Relaxed structures from a DFT study of Ru(PF3)4 adsorbed on Ru(0001) precovered with 3.8 N per nm²

They can include metastable forms and reference structures, such as a clean host or a free molecule. Learned potentials proposed many of the starting structures, and made any amorphous part.

A slab (F12N6P4Ru101), relaxed in rev-vdW-DF2 with the first 50 atoms held:
123
Lattice="13.5531 0 0 -6.7765 11.7373 0 0 0 25" pbc="T T F"
Ru 0 1.565 6
Ru 2.711 1.565 6
Ru 5.421 1.565 6
Ru 8.132 1.565 6
Ru 10.842 1.565 6
Ru -1.355 3.912 6
Ru 1.355 3.912 6
Ru 4.066 3.912 6
Ru 6.777 3.912 6
Ru 9.487 3.912 6
Ru -2.711 6.26 6
Ru 0 6.26 6
Ru 2.711 6.26 6
Ru 5.421 6.26 6
Ru 8.132 6.26 6
Ru -4.066 8.607 6
Ru -1.355 8.607 6
Ru 1.355 8.607 6
Ru 4.066 8.607 6
Ru 6.776 8.607 6
Ru -5.421 10.955 6
Ru -2.711 10.955 6
Ru 0 10.955 6
Ru 2.711 10.955 6
Ru 5.421 10.955 6
Ru 1.355 0.782 8.138
Ru 4.066 0.782 8.138
Ru 6.777 0.782 8.138
Ru 9.487 0.782 8.138
Ru 12.198 0.782 8.138
Ru 0 3.13 8.138
Ru 2.711 3.13 8.138
Ru 5.421 3.13 8.138
Ru 8.132 3.13 8.138
Ru 10.843 3.13 8.138
Ru -1.355 5.477 8.138
Ru 1.355 5.477 8.138
Ru 4.066 5.477 8.138
Ru 6.777 5.477 8.138
Ru 9.487 5.477 8.138
Ru -2.711 7.825 8.138
Ru 0 7.825 8.138
Ru 2.711 7.825 8.138
Ru 5.421 7.825 8.138
Ru 8.132 7.825 8.138
Ru -4.066 10.172 8.138
Ru -1.355 10.172 8.138
Ru 1.355 10.172 8.138
Ru 4.066 10.172 8.138
Ru 6.777 10.172 8.138
Ru 10.844 1.564 10.242
Ru -2.701 6.251 10.233
Ru 5.426 6.253 10.248
Ru 1.359 8.609 10.238
Ru -5.409 10.979 10.243
Ru 0.018 1.548 10.314
Ru 2.704 1.567 10.279
Ru 5.422 1.573 10.301
Ru 8.144 1.564 10.292
Ru -1.362 3.915 10.299
Ru 1.353 3.912 10.254
Ru 4.07 3.899 10.309
Ru 6.771 3.915 10.259
Ru 9.487 3.908 10.298
Ru 8.124 6.24 10.319
Ru -0.01 6.26 10.295
Ru 2.709 6.269 10.278
Ru -4.062 8.61 10.3
Ru -1.353 8.6 10.293
Ru 4.067 8.597 10.286
Ru 6.774 8.608 10.298
Ru 0.005 10.94 10.277
Ru -2.725 10.957 10.282
Ru 2.711 10.957 10.294
Ru 5.432 10.964 10.289
Ru 6.821 0.722 12.321
Ru 0.033 3.16 12.329
Ru 1.354 5.434 12.314
Ru 8.124 7.809 12.333
Ru 4.121 10.144 12.328
Ru -1.411 10.156 12.325
Ru 9.437 0.747 12.401
Ru 12.243 0.757 12.399
Ru 8.161 3.103 12.396
Ru 2.69 3.166 12.382
Ru 10.838 3.151 12.393
Ru -1.299 5.448 12.406
Ru 3.998 5.49 12.389
Ru 9.467 5.454 12.398
Ru -0.021 7.808 12.386
Ru 2.741 7.814 12.383
Ru -2.707 7.884 12.393
Ru 5.41 7.925 12.401
Ru -4.017 10.118 12.394
Ru 6.713 10.142 12.402
Ru 1.371 10.241 12.385
Ru 4.17 0.744 12.475
Ru 1.384 0.828 12.471
Ru 5.322 3.058 12.482
Ru 6.798 5.486 12.477
N 10.853 1.548 13.431
N -2.698 6.267 13.439
N 1.358 8.627 13.42
N -5.433 10.893 13.444
N 6.789 3.802 13.472
N 5.331 6.346 13.46
P 4.979 0.35 14.739
F 6.565 0.723 14.716
Ru 3.363 2.07 14.735
F -1.62 10.432 14.662
F 0.169 3.348 14.816
F 1.739 5.239 14.845
P 1.748 3.636 15.013
F 0.628 0.811 16.108
F 4.649 4.769 16.052
F -4.373 10.959 16.148
P 2.198 0.778 16.166
P 4.637 3.203 16.189
F 6.179 2.957 16.304
F 5.05 0.157 16.361
F 1.573 3.781 16.604
F 2.364 1.006 17.709
F 4.292 3.115 17.718

A slab (F12N6P4Ru101), relaxed in rev-vdW-DF2 with the first 50 atoms held:
123
Lattice="13.5531 0 0 -6.7765 11.7373 0 0 0 25" pbc="T T F"
Ru 0 1.565 6
Ru 2.711 1.565 6
Ru 5.421 1.565 6
Ru 8.132 1.565 6
Ru 10.842 1.565 6
Ru -1.355 3.912 6
Ru 1.355 3.912 6
Ru 4.066 3.912 6
Ru 6.777 3.912 6
Ru 9.487 3.912 6
Ru -2.711 6.26 6
Ru 0 6.26 6
Ru 2.711 6.26 6
Ru 5.421 6.26 6
Ru 8.132 6.26 6
Ru -4.066 8.607 6
Ru -1.355 8.607 6
Ru 1.355 8.607 6
Ru 4.066 8.607 6
Ru 6.776 8.607 6
Ru -5.421 10.955 6
Ru -2.711 10.955 6
Ru 0 10.955 6
Ru 2.711 10.955 6
Ru 5.421 10.955 6
Ru 1.355 0.782 8.138
Ru 4.066 0.782 8.138
Ru 6.777 0.782 8.138
Ru 9.487 0.782 8.138
Ru 12.198 0.782 8.138
Ru 0 3.13 8.138
Ru 2.711 3.13 8.138
Ru 5.421 3.13 8.138
Ru 8.132 3.13 8.138
Ru 10.843 3.13 8.138
Ru -1.355 5.477 8.138
Ru 1.355 5.477 8.138
Ru 4.066 5.477 8.138
Ru 6.777 5.477 8.138
Ru 9.487 5.477 8.138
Ru -2.711 7.825 8.138
Ru 0 7.825 8.138
Ru 2.711 7.825 8.138
Ru 5.421 7.825 8.138
Ru 8.132 7.825 8.138
Ru -4.066 10.172 8.138
Ru -1.355 10.172 8.138
Ru 1.355 10.172 8.138
Ru 4.066 10.172 8.138
Ru 6.777 10.172 8.138
Ru 9.483 3.92 10.25
Ru 2.713 10.952 10.234
Ru 2.708 1.544 10.293
Ru 0.007 1.565 10.251
Ru 5.409 1.553 10.253
Ru 8.149 1.577 10.294
Ru 10.841 1.554 10.304
Ru -1.354 3.909 10.308
Ru 1.344 3.91 10.303
Ru 4.055 3.939 10.271
Ru 6.796 3.912 10.28
Ru 5.415 6.244 10.254
Ru 8.142 6.245 10.328
Ru -2.721 6.27 10.261
Ru 0.006 6.258 10.293
Ru 2.719 6.253 10.261
Ru -4.051 8.606 10.271
Ru -1.369 8.608 10.279
Ru 1.365 8.616 10.291
Ru 4.064 8.613 10.308
Ru 6.786 8.612 10.27
Ru 0.003 10.937 10.272
Ru 5.42 10.948 10.299
Ru -5.415 10.97 10.273
Ru -2.713 10.958 10.266
Ru 6.749 0.8 12.311
Ru 2.762 3.114 12.341
Ru 5.416 3.107 12.296
Ru 0.001 7.891 12.326
Ru 8.131 7.859 12.323
Ru 6.76 10.113 12.329
Ru -1.341 10.162 12.344
Ru 1.438 0.753 12.404
Ru 4.101 0.806 12.382
Ru 9.492 0.792 12.408
Ru 12.196 0.773 12.398
Ru 10.841 3.073 12.401
Ru -0.008 3.205 12.41
Ru 1.282 5.441 12.39
Ru -1.28 5.473 12.399
Ru 6.817 5.457 12.399
Ru -2.685 7.92 12.404
Ru 2.676 7.861 12.399
Ru 5.465 7.92 12.394
Ru 1.288 10.134 12.399
Ru 4.149 10.133 12.418
Ru 8.002 3.042 12.488
Ru 4.078 5.455 12.463
Ru 9.465 5.486 12.485
Ru -4.079 10.172 12.481
N 0.05 1.565 13.426
N 2.713 10.915 13.428
N 9.463 3.804 13.468
N 2.608 6.285 13.462
N 5.526 6.327 13.458
N -2.623 6.356 13.456
Ru 6.009 1.944 14.546
P -4.416 9.88 14.645
F 2.889 3.208 14.803
F 8.636 8.453 15.146
F -0.546 10.414 15.265
F -5.498 10.736 15.41
P 4.079 2.351 15.508
F 7.314 4.792 15.648
P 6.579 0.157 15.724
F -3.245 10.038 15.685
P 7.187 3.241 15.892
F 3.156 1.149 15.95
F 8.705 2.91 16.133
F 1.313 11.639 16.098
F 4.017 3.151 16.866
F 5.985 0.037 17.185
F 6.758 3.309 17.407

A slab (F12N6P4Ru101), relaxed in rev-vdW-DF2 with the first 50 atoms held:
123
Lattice="13.5531 0 0 -6.7765 11.7373 0 0 0 25" pbc="T T F"
Ru 0 1.565 6
Ru 2.711 1.565 6
Ru 5.421 1.565 6
Ru 8.132 1.565 6
Ru 10.842 1.565 6
Ru -1.355 3.912 6
Ru 1.355 3.912 6
Ru 4.066 3.912 6
Ru 6.777 3.912 6
Ru 9.487 3.912 6
Ru -2.711 6.26 6
Ru 0 6.26 6
Ru 2.711 6.26 6
Ru 5.421 6.26 6
Ru 8.132 6.26 6
Ru -4.066 8.607 6
Ru -1.355 8.607 6
Ru 1.355 8.607 6
Ru 4.066 8.607 6
Ru 6.776 8.607 6
Ru -5.421 10.955 6
Ru -2.711 10.955 6
Ru 0 10.955 6
Ru 2.711 10.955 6
Ru 5.421 10.955 6
Ru 1.355 0.782 8.138
Ru 4.066 0.782 8.138
Ru 6.777 0.782 8.138
Ru 9.487 0.782 8.138
Ru 12.198 0.782 8.138
Ru 0 3.13 8.138
Ru 2.711 3.13 8.138
Ru 5.421 3.13 8.138
Ru 8.132 3.13 8.138
Ru 10.843 3.13 8.138
Ru -1.355 5.477 8.138
Ru 1.355 5.477 8.138
Ru 4.066 5.477 8.138
Ru 6.777 5.477 8.138
Ru 9.487 5.477 8.138
Ru -2.711 7.825 8.138
Ru 0 7.825 8.138
Ru 2.711 7.825 8.138
Ru 5.421 7.825 8.138
Ru 8.132 7.825 8.138
Ru -4.066 10.172 8.138
Ru -1.355 10.172 8.138
Ru 1.355 10.172 8.138
Ru 4.066 10.172 8.138
Ru 6.777 10.172 8.138
Ru 10.844 1.557 10.243
Ru 6.77 3.904 10.243
Ru -2.7 6.254 10.231
Ru 1.365 8.594 10.25
Ru 0.019 1.55 10.314
Ru 2.701 1.561 10.27
Ru 5.423 1.579 10.305
Ru 8.147 1.562 10.299
Ru -1.367 3.917 10.296
Ru 1.348 3.914 10.252
Ru 4.072 3.891 10.298
Ru 9.482 3.907 10.308
Ru 8.137 6.248 10.292
Ru -0.005 6.257 10.287
Ru 2.711 6.281 10.287
Ru 5.423 6.253 10.299
Ru -4.063 8.607 10.296
Ru -1.354 8.6 10.292
Ru 4.061 8.598 10.251
Ru 6.771 8.608 10.289
Ru -0.001 10.944 10.27
Ru -5.408 10.977 10.251
Ru -2.724 10.961 10.288
Ru 2.715 10.952 10.305
Ru 5.433 10.963 10.301
Ru 6.824 0.727 12.322
Ru 0.029 3.164 12.328
Ru 2.692 3.164 12.345
Ru 1.367 5.443 12.318
Ru 4.019 5.472 12.33
Ru 8.085 7.785 12.33
Ru -1.408 10.16 12.323
Ru 9.436 0.741 12.412
Ru 12.237 0.762 12.401
Ru 8.143 3.12 12.399
Ru 10.832 3.15 12.393
Ru -1.295 5.443 12.402
Ru 6.787 5.547 12.403
Ru 9.472 5.46 12.4
Ru -0.034 7.805 12.385
Ru 5.518 7.786 12.404
Ru -2.702 7.881 12.395
Ru -4.012 10.117 12.394
Ru 1.335 10.246 12.385
Ru 4.108 10.192 12.403
Ru 6.76 10.159 12.395
Ru 1.388 0.845 12.48
Ru 4.168 0.759 12.486
Ru 5.312 3.103 12.469
Ru 2.721 7.79 12.466
N 10.849 1.555 13.444
N 6.76 3.924 13.431
N -2.687 6.265 13.436
N -5.412 10.904 13.449
N 4.182 8.618 13.474
N 1.266 8.651 13.451
P 4.951 0.379 14.713
F 6.532 0.78 14.715
Ru 3.274 2.098 14.724
F -1.611 10.463 14.664
F 0.086 3.353 14.836
F 1.673 5.217 14.89
P 1.655 3.622 15.079
F 4.628 4.833 15.862
P 4.584 3.274 16.101
F 0.605 0.792 16.168
P 2.177 0.774 16.184
F -4.381 10.957 16.164
F 5.001 0.21 16.339
F 6.121 3.012 16.253
F 1.462 3.757 16.66
F 4.224 3.3 17.63
F 2.385 1.01 17.721

A slab (F12N6P4Ru101), relaxed in rev-vdW-DF2 with the first 50 atoms held:
123
Lattice="13.5531 0 0 -6.7765 11.7373 0 0 0 25" pbc="T T F"
Ru 0 1.565 6
Ru 2.711 1.565 6
Ru 5.421 1.565 6
Ru 8.132 1.565 6
Ru 10.842 1.565 6
Ru -1.355 3.912 6
Ru 1.355 3.912 6
Ru 4.066 3.912 6
Ru 6.777 3.912 6
Ru 9.487 3.912 6
Ru -2.711 6.26 6
Ru 0 6.26 6
Ru 2.711 6.26 6
Ru 5.421 6.26 6
Ru 8.132 6.26 6
Ru -4.066 8.607 6
Ru -1.355 8.607 6
Ru 1.355 8.607 6
Ru 4.066 8.607 6
Ru 6.776 8.607 6
Ru -5.421 10.955 6
Ru -2.711 10.955 6
Ru 0 10.955 6
Ru 2.711 10.955 6
Ru 5.421 10.955 6
Ru 1.355 0.782 8.138
Ru 4.066 0.782 8.138
Ru 6.777 0.782 8.138
Ru 9.487 0.782 8.138
Ru 12.198 0.782 8.138
Ru 0 3.13 8.138
Ru 2.711 3.13 8.138
Ru 5.421 3.13 8.138
Ru 8.132 3.13 8.138
Ru 10.843 3.13 8.138
Ru -1.355 5.477 8.138
Ru 1.355 5.477 8.138
Ru 4.066 5.477 8.138
Ru 6.777 5.477 8.138
Ru 9.487 5.477 8.138
Ru -2.711 7.825 8.138
Ru 0 7.825 8.138
Ru 2.711 7.825 8.138
Ru 5.421 7.825 8.138
Ru 8.132 7.825 8.138
Ru -4.066 10.172 8.138
Ru -1.355 10.172 8.138
Ru 1.355 10.172 8.138
Ru 4.066 10.172 8.138
Ru 6.777 10.172 8.138
Ru 2.709 1.565 10.244
Ru 10.845 1.558 10.238
Ru 6.774 3.905 10.249
Ru -2.698 6.266 10.248
Ru 0.01 1.556 10.299
Ru 5.412 1.571 10.312
Ru 8.141 1.561 10.303
Ru -1.373 3.916 10.291
Ru 1.35 3.915 10.252
Ru 4.074 3.89 10.292
Ru 9.481 3.896 10.3
Ru 0.001 6.258 10.278
Ru 2.713 6.279 10.284
Ru 5.429 6.255 10.298
Ru 8.136 6.258 10.307
Ru -4.054 8.616 10.26
Ru -1.362 8.586 10.317
Ru 1.368 8.592 10.251
Ru 4.059 8.594 10.26
Ru 6.772 8.604 10.293
Ru -5.402 10.973 10.293
Ru -2.722 10.963 10.279
Ru 0.009 10.951 10.271
Ru 2.719 10.955 10.307
Ru 5.425 10.971 10.297
Ru 6.824 0.732 12.334
Ru 0.026 3.167 12.319
Ru 2.703 3.166 12.33
Ru 1.374 5.435 12.32
Ru 4.016 5.466 12.328
Ru -1.352 10.178 12.308
Ru 6.787 10.238 12.331
Ru 9.439 0.744 12.416
Ru 12.297 0.735 12.417
Ru 1.381 0.778 12.41
Ru 8.134 3.119 12.402
Ru 10.836 3.141 12.395
Ru -1.274 5.425 12.395
Ru 9.482 5.42 12.399
Ru 6.781 5.544 12.41
Ru -0.027 7.798 12.387
Ru 5.504 7.781 12.397
Ru 8.062 7.813 12.395
Ru 4.107 10.205 12.399
Ru -4.085 10.253 12.394
Ru 1.336 10.251 12.384
Ru 4.124 0.727 12.518
Ru 5.313 3.102 12.463
Ru -2.689 7.82 12.463
Ru 2.722 7.789 12.47
N 10.88 1.535 13.431
N 6.75 3.915 13.442
N -2.668 6.139 13.47
N 4.186 8.637 13.468
N -4.145 8.692 13.453
N 1.265 8.654 13.455
F -1.512 10.379 14.549
P 4.839 0.29 14.672
Ru 3.1 2.074 14.701
F 6.368 0.776 14.858
F -0.023 3.4 14.866
F 1.616 5.196 14.955
P 1.541 3.611 15.153
F -4.756 10.838 15.762
P 1.92 0.655 15.983
F 0.35 0.782 15.989
F 4.384 4.703 16.116
P 4.399 3.126 16.193
F 5.949 2.928 16.315
F -2.11 11.702 16.253
F 1.34 3.728 16.728
F 2.136 0.676 17.539
F 4.048 2.973 17.717
